Relaxed structures: Fm-3m Cu(110) on F-43m GaN(110)

3 cells of Cu(110) on 2 of GaN(110), with [1-1-2] along [001]; the film is strained by +2.9% and +2.9% in the plane and −1.7% along its normal. The learned potential PET-MAD placed the film on the substrate, for up to three pairs of terminations. DFT then relaxed up to 6 Å on each side of the interface, with the rest of the substrate held and the rest of the film rigid, and the same atoms of each slab alone.

The interface (Cu30Ga24N24), relaxed in r2SCAN+rVV10:
78
Lattice="0 4.4965 0 -6.359 0 0 0 0 43.2" pbc="T T F"
N -6.356 3.362 6.508
N -3.177 3.362 6.508
Ga -4.767 2.466 6.736
Ga -1.588 2.466 6.736
Ga -6.357 0.015 8.066
Ga -3.178 0.015 8.066
N -4.768 1.116 8.106
N -1.588 1.116 8.106
Ga -4.768 2.258 9.718
Ga -1.589 2.258 9.718
N -6.358 3.382 9.691
N -3.179 3.382 9.691
Ga -3.179 0 11.284
Ga 0 0 11.284
N -4.769 1.124 11.284
N -1.59 1.124 11.284
Ga -4.769 2.248 12.873
Ga -1.59 2.248 12.873
N -3.179 3.372 12.873
N 0 3.372 12.873
Ga -3.179 0 14.463
Ga 0 0 14.463
N -4.769 1.124 14.463
N -1.59 1.124 14.463
Ga -4.769 2.248 16.053
Ga -1.59 2.248 16.053
N -3.179 3.372 16.053
N 0 3.372 16.053
Ga -3.179 0 17.643
Ga 0 0 17.643
N -4.769 1.124 17.643
N -1.59 1.124 17.643
Ga -4.77 2.251 19.23
Ga -1.592 2.253 19.223
N -3.182 3.374 19.231
N 0 3.375 19.232
Ga -6.355 0.017 20.809
Ga -3.189 0.009 20.811
N -4.769 1.139 20.823
N -1.595 1.122 20.802
Ga -4.773 2.265 22.435
Ga -1.596 2.262 22.379
N -3.176 3.376 22.412
N -0.01 3.356 22.388
Ga -3.147 0.107 23.935
N -4.798 1.054 23.914
N -1.557 1.168 23.948
Ga -0.056 4.493 23.931
Cu -0.947 2.077 25.599
Cu -4.943 0.588 25.817
Cu -2.986 3.337 25.963
Cu -0.796 4.266 26.823
Cu -5.16 2.789 26.941
Cu -2.919 1.144 27.035
Cu -0.871 2.024 28.117
Cu -5.117 0.534 28.205
Cu -3.008 3.457 28.291
Cu -5.139 2.768 29.436
Cu -0.887 4.278 29.386
Cu -2.999 1.245 29.457
Cu -0.89 2.03 30.626
Cu -5.143 0.518 30.654
Cu -3.01 3.519 30.688
Cu -3.017 1.275 31.892
Cu -5.137 2.774 31.892
Cu -0.897 4.273 31.892
Cu -5.135 0.525 33.113
Cu -0.896 2.023 33.113
Cu -3.016 3.522 33.113
Cu -3.014 1.273 34.32
Cu -5.134 2.772 34.32
Cu -0.894 4.27 34.32
Cu -5.135 0.52 35.618
Cu -0.896 2.019 35.618
Cu -3.016 3.518 35.618
Cu -3.017 1.269 36.701
Cu -5.137 2.768 36.701
Cu -0.898 4.266 36.701

The strained slab of Fm-3m Cu(110) alone (Cu30), relaxed in r2SCAN+rVV10:
30
Lattice="0 4.4965 0 -6.359 0 0 0 0 24" pbc="T T F"
Cu -5.138 0.544 6.578
Cu -0.898 2.043 6.578
Cu -3.018 3.542 6.578
Cu -3.016 1.294 7.658
Cu -5.136 2.793 7.658
Cu -0.897 4.292 7.658
Cu -5.135 0.546 8.958
Cu -0.896 2.045 8.958
Cu -3.016 3.544 8.958
Cu -3.017 1.296 10.159
Cu -5.136 2.795 10.159
Cu -0.897 4.294 10.159
Cu -5.137 0.548 11.387
Cu -0.898 2.047 11.387
Cu -3.018 3.546 11.387
Cu -3.018 1.298 12.614
Cu -5.138 2.797 12.614
Cu -0.899 4.296 12.614
Cu -5.137 0.548 13.835
Cu -0.897 2.046 13.835
Cu -3.017 3.545 13.835
Cu -3.015 1.296 15.041
Cu -5.135 2.795 15.041
Cu -0.896 4.293 15.041
Cu -5.137 0.543 16.34
Cu -0.897 2.042 16.34
Cu -3.017 3.541 16.34
Cu -3.019 1.292 17.422
Cu -5.138 2.791 17.422
Cu -0.899 4.289 17.422
